Relaxed structures: Pm-3m Cu3Au(100) on P4/nmm WO3(001)

2 cells of Cu3Au(100) on 1 of WO3(001), with [01-1] along [100]; the film is strained by +0.6% and +0.6% in the plane and −0.8% along its normal. The learned potential PET-MAD placed the film on the substrate, for up to three pairs of terminations. DFT then relaxed up to 6 Å on each side of the interface, with the rest of the substrate held and the rest of the film rigid, and the same atoms of each slab alone.

The strained slab of Pm-3m Cu3Au(100) alone (8 Au and 24 Cu atoms), relaxed in r2SCAN+rVV10:
32
Lattice="5.3025 0 0 0 5.3025 0 0 0 25.92" pbc="T T F"
Cu 1.302 1.302 6.549
Cu 3.953 1.302 6.549
Cu 1.302 3.953 6.549
Cu 3.953 3.953 6.549
Au 2.627 2.627 8.326
Cu 5.279 2.627 8.322
Cu 2.627 5.279 8.322
Au 5.279 5.279 8.326
Cu 1.302 1.302 10.17
Cu 3.953 1.302 10.17
Cu 1.302 3.953 10.17
Cu 3.953 3.954 10.17
Au 2.628 2.628 12.014
Cu 5.279 2.628 12.014
Cu 2.628 5.279 12.014
Au 5.279 5.279 12.014
Cu 1.302 1.302 13.862
Cu 3.953 1.302 13.862
Cu 1.302 3.953 13.862
Cu 3.953 3.953 13.862
Au 2.628 2.627 15.687
Cu 5.279 2.628 15.698
Cu 2.628 5.279 15.698
Au 5.279 5.279 15.687
Cu 1.302 1.304 17.534
Cu 3.96 1.306 17.534
Cu 1.308 3.957 17.534
Cu 3.953 3.955 17.534
Cu 5.282 2.629 19.237
Cu 2.631 5.28 19.237
Au 2.63 2.627 19.376
Au 5.281 5.278 19.376

The interface (8 Au, 24 Cu, 36 O and 12 W atoms), relaxed in r2SCAN+rVV10:
80
Lattice="5.3025 0 0 0 5.3025 0 0 0 51.84" pbc="T T F"
O 0 2.65 6.641
W 0.006 2.653 8.325
O 1.351 1.299 8.6
O 3.949 1.298 8.602
O 1.346 4.006 8.59
O 3.942 3.998 8.59
W 2.656 0.001 9.016
O 5.3 2.655 10.648
O 2.653 5.3 10.734
W 0 2.651 12.403
O 1.326 1.326 12.659
O 3.977 1.326 12.659
O 1.326 3.977 12.659
O 3.977 3.977 12.659
W 2.651 0 12.916
O 0 2.651 14.57
O 2.651 0 14.669
W 0 2.651 16.323
O 1.326 1.326 16.58
O 3.977 1.326 16.58
O 1.326 3.977 16.58
O 3.977 3.977 16.58
W 2.651 0 16.836
O 0 2.651 18.49
O 2.651 0 18.589
W 0 2.651 20.243
O 1.326 1.326 20.5
O 3.977 1.326 20.5
O 1.326 3.977 20.5
O 3.977 3.977 20.5
W 2.651 0 20.757
O 0 2.651 22.411
O 2.651 0 22.51
W 0 2.651 24.164
O 1.326 1.326 24.42
O 3.977 1.326 24.42
O 1.326 3.977 24.42
O 3.977 3.977 24.42
W 2.65 0 24.7
O 0.022 2.647 26.335
O 2.649 0 26.466
W 0.007 2.65 28.056
O 1.303 1.339 28.498
O 4.002 1.355 28.463
O 1.319 3.943 28.491
O 4.018 3.959 28.456
W 2.657 5.302 28.672
O 2.702 5.293 30.413
Au 3.031 2.598 32.296
Au 0.337 5.241 32.295
Cu 3.012 5.245 32.307
Cu 0.372 2.591 32.443
Cu 4.325 1.247 34.123
Cu 1.708 1.252 34.119
Cu 1.709 3.934 34.12
Cu 4.324 3.94 34.124
Cu 0.369 2.592 35.937
Au 3.023 2.592 35.983
Au 0.373 5.243 35.983
Cu 3.021 5.244 35.97
Cu 1.7 1.266 37.825
Cu 4.351 1.266 37.825
Cu 1.7 3.917 37.825
Cu 4.351 3.917 37.825
Cu 0.374 2.592 39.673
Au 3.025 2.592 39.673
Au 0.374 5.243 39.673
Cu 3.025 5.243 39.673
Cu 1.699 1.265 41.509
Cu 4.348 1.262 41.51
Cu 1.696 3.913 41.51
Cu 4.351 3.916 41.509
Cu 0.375 2.591 43.362
Au 3.027 2.591 43.355
Au 0.376 5.243 43.355
Cu 3.026 5.242 43.362
Cu 1.701 1.264 45.142
Cu 4.353 1.266 45.142
Cu 1.702 3.917 45.142
Cu 4.353 3.915 45.142

The strained slab of Pm-3m Cu3Au(100) alone (8 Au and 24 Cu atoms), relaxed in r2SCAN+rVV10:
32
Lattice="5.3025 0 0 0 5.3025 0 0 0 25.92" pbc="T T F"
Au 3.074 2.584 6.535
Au 0.422 5.235 6.535
Cu 0.422 2.584 6.65
Cu 3.074 5.235 6.65
Cu 1.748 1.259 8.366
Cu 4.399 1.258 8.366
Cu 1.748 3.91 8.366
Cu 4.399 3.91 8.366
Cu 0.422 2.584 10.197
Au 3.073 2.584 10.216
Au 0.422 5.236 10.216
Cu 3.074 5.236 10.197
Cu 1.748 1.259 12.058
Cu 4.399 1.259 12.058
Cu 1.748 3.91 12.058
Cu 4.399 3.91 12.058
Cu 0.422 2.585 13.906
Au 3.073 2.585 13.906
Au 0.422 5.236 13.906
Cu 3.073 5.236 13.906
Cu 1.747 1.258 15.742
Cu 4.395 1.255 15.742
Cu 1.744 3.906 15.742
Cu 4.399 3.909 15.742
Cu 0.423 2.584 17.595
Au 3.075 2.584 17.587
Au 0.424 5.236 17.587
Cu 3.074 5.235 17.595
Cu 1.749 1.257 19.375
Cu 4.401 1.258 19.375
Cu 1.75 3.91 19.375
Cu 4.401 3.908 19.375
